Relaxed surfaces of NbMn2S6 (C2/m)

Miller indices refer to the conventional cell with roughly a = 5.7 Å, b = 9.9 Å, c = 6.2 Å, beta = 108.0°. A slab's termination, or an adsorbate's site, needn't be the most stable one. Unless it was free, the lattice is the bulk crystal's, which may come from another functional.

A (001) slab (4 Mn, 2 Nb and 12 S atoms), relaxed in r2SCAN+rVV10 with the first 6 atoms held:
18
Lattice="5.7419 0 0 -2.8721 4.9719 0 0 0 23.5342" pbc="T T F"
S 4.658 1.613 10.209
S 1.938 3.358 10.214
S -0.933 4.841 10.209
S 0.856 1.482 13.32
S 3.877 3.227 13.325
S 0.854 4.971 13.325
S 2.947 1.613 7.393
S -0.077 3.358 7.393
S 2.794 4.84 7.395
Nb 0.931 1.614 8.805
Mn 3.802 3.27 8.803
Mn 0.93 4.928 8.803
Mn 4.734 1.57 14.731
Nb 1.862 3.226 14.73
Mn -1.008 4.884 14.731
S 0 0 16.139
S 2.871 1.482 16.141
S -0.153 3.227 16.141
